Relaxed structures: Fddd TiGe2(010) on R-3m RbLaS2(0001)

3 cells of TiGe2(010) on 4 of RbLaS2(0001), with [001] along [1-210]; the film is strained by −1.1% and −1.7% in the plane and +0.9% along its normal. The learned potential PET-MAD placed the film on the substrate, for up to three pairs of terminations. DFT then relaxed up to 6 Å on each side of the interface, with the rest of the substrate held and the rest of the film rigid, and the same atoms of each slab alone.

The interface (36 Ge, 12 La, 12 Rb, 24 S and 18 Ti atoms), relaxed in r2SCAN+rVV10:
102
Lattice="-8.5906 0 0 4.2953 -7.4397 0 0 0 50.4" pbc="T T F"
Rb -2.185 -3.741 6.81
Rb -4.333 -0.021 6.81
S -0.038 -4.979 8.762
S -4.275 -4.946 8.825
S -2.186 -1.259 8.762
S -6.423 -1.226 8.825
La 2.159 -6.192 10.269
La 0.011 -2.472 10.269
La -2.172 -6.21 10.354
La -4.32 -2.49 10.354
S 0.022 -7.424 11.844
S -2.126 -3.704 11.844
S 2.119 -3.734 11.837
S -0.028 -0.014 11.837
Rb -4.295 -4.96 14.078
Rb 0 -4.96 14.078
Rb -6.443 -1.24 14.078
Rb -2.148 -1.24 14.078
S -2.148 -6.2 16.354
S 2.148 -6.2 16.354
S -4.295 -2.48 16.354
S 0 -2.48 16.354
La -2.148 -3.72 17.881
La 2.148 -3.72 17.881
La -4.295 0 17.881
La 0 0 17.881
S -4.295 -4.96 19.408
S 0 -4.96 19.408
S -6.443 -1.24 19.408
S -2.148 -1.24 19.408
Rb -2.148 -6.2 21.684
Rb 2.148 -6.2 21.684
Rb -4.295 -2.48 21.684
Rb 0 -2.48 21.684
S -4.275 -7.42 23.941
S -6.42 -3.698 23.931
S -2.18 -3.725 23.915
S -4.323 -0.015 23.915
La 0.007 -4.948 25.408
La -2.141 -1.228 25.431
La -4.32 -4.96 25.517
La -6.465 -1.248 25.519
S 2.106 -6.209 26.916
S -0.036 -2.502 26.917
S -2.122 -6.175 26.96
S -4.263 -2.45 26.999
Rb -0.001 -7.356 29.007
Rb -2.101 -3.735 29.006
Ge -3.138 -6.78 31.621
Ge 1.026 -4.241 31.621
Ge -3.194 -1.801 31.776
Ti -5.394 -3.028 32.429
Ti -1.047 -0.505 32.428
Ti -1.074 -5.488 32.494
Ge 1.087 -6.705 32.833
Ge -3.261 -4.315 32.841
Ge -7.526 -1.784 32.908
Ge -5.388 -5.491 33.634
Ge -1.107 -3.015 33.566
Ge -5.369 -0.524 33.575
Ti -3.232 -6.729 34.467
Ti 1.062 -4.249 34.466
Ti -3.235 -1.768 34.497
Ge -1.083 -5.491 35.193
Ge -5.379 -3.012 35.168
Ge -1.084 -0.531 35.167
Ge 1.067 -6.73 35.883
Ge -3.235 -4.252 35.882
Ge -7.527 -1.771 35.864
Ti -5.379 -5.492 36.576
Ti -1.086 -3.01 36.557
Ti -5.379 -0.532 36.559
Ge -3.231 -6.731 37.321
Ge 1.064 -4.251 37.321
Ge -3.231 -1.771 37.321
Ge -1.083 -5.49 38.058
Ge -5.378 -3.01 38.058
Ge -1.083 -0.53 38.058
Ti 1.063 -6.731 38.786
Ti -3.233 -4.251 38.786
Ti -7.528 -1.771 38.786
Ge -5.381 -5.489 39.514
Ge -1.086 -3.009 39.514
Ge -5.381 -0.529 39.514
Ge -3.234 -6.729 40.184
Ge 1.061 -4.249 40.184
Ge -3.235 -1.77 40.184
Ti -1.086 -5.49 40.855
Ti -5.382 -3.01 40.855
Ti -1.086 -0.53 40.855
Ge 1.06 -6.732 41.791
Ge -3.235 -4.252 41.791
Ge -7.531 -1.772 41.791
Ge -5.379 -5.5 42.41
Ge -1.084 -3.021 42.41
Ge -5.379 -0.541 42.41
Ti -3.223 -6.727 42.933
Ti 1.073 -4.247 42.933
Ti -3.223 -1.767 42.933
Ge -1.06 -5.508 43.675
Ge -5.355 -3.028 43.675
Ge -1.06 -0.548 43.675

The strained slab of Fddd TiGe2(010) alone (36 Ge and 18 Ti atoms), relaxed in r2SCAN+rVV10:
54
Lattice="-8.5906 0 0 4.2953 -7.4397 0 0 0 25.6" pbc="T T F"
Ge -3.305 -6.685 6.786
Ge 0.992 -4.208 6.782
Ge -3.314 -1.715 6.786
Ti -1.12 -5.491 7.552
Ti -5.417 -3.011 7.552
Ti -1.122 -0.53 7.552
Ge 1.05 -6.694 7.989
Ge -3.245 -4.214 7.971
Ge -7.545 -1.741 7.977
Ge -5.383 -5.476 8.71
Ge -1.092 -2.999 8.713
Ge -5.387 -0.52 8.704
Ti -3.245 -6.722 9.591
Ti 1.05 -4.242 9.591
Ti -3.244 -1.762 9.592
Ge -1.105 -5.475 10.284
Ge -5.399 -2.994 10.283
Ge -1.103 -0.515 10.284
Ge 1.043 -6.716 10.985
Ge -3.252 -4.236 10.988
Ge -7.547 -1.757 10.987
Ti -5.401 -5.476 11.675
Ti -1.105 -2.997 11.674
Ti -5.401 -0.517 11.673
Ge -3.255 -6.715 12.431
Ge 1.041 -4.235 12.431
Ge -3.255 -1.755 12.431
Ge -1.106 -5.474 13.169
Ge -5.401 -2.995 13.169
Ge -1.106 -0.515 13.169
Ti 1.039 -6.715 13.896
Ti -3.256 -4.235 13.896
Ti -7.551 -1.755 13.896
Ge -5.404 -5.473 14.624
Ge -1.109 -2.994 14.624
Ge -5.404 -0.514 14.624
Ge -3.258 -6.714 15.294
Ge 1.038 -4.234 15.294
Ge -3.258 -1.754 15.294
Ti -1.11 -5.474 15.966
Ti -5.405 -2.994 15.966
Ti -1.11 -0.514 15.966
Ge 1.037 -6.716 16.902
Ge -3.259 -4.236 16.902
Ge -7.554 -1.756 16.902
Ge -5.403 -5.485 17.52
Ge -1.107 -3.005 17.52
Ge -5.403 -0.525 17.52
Ti -3.246 -6.711 18.043
Ti 1.049 -4.231 18.043
Ti -3.246 -1.752 18.043
Ge -1.083 -5.492 18.785
Ge -5.378 -3.012 18.785
Ge -1.083 -0.532 18.785
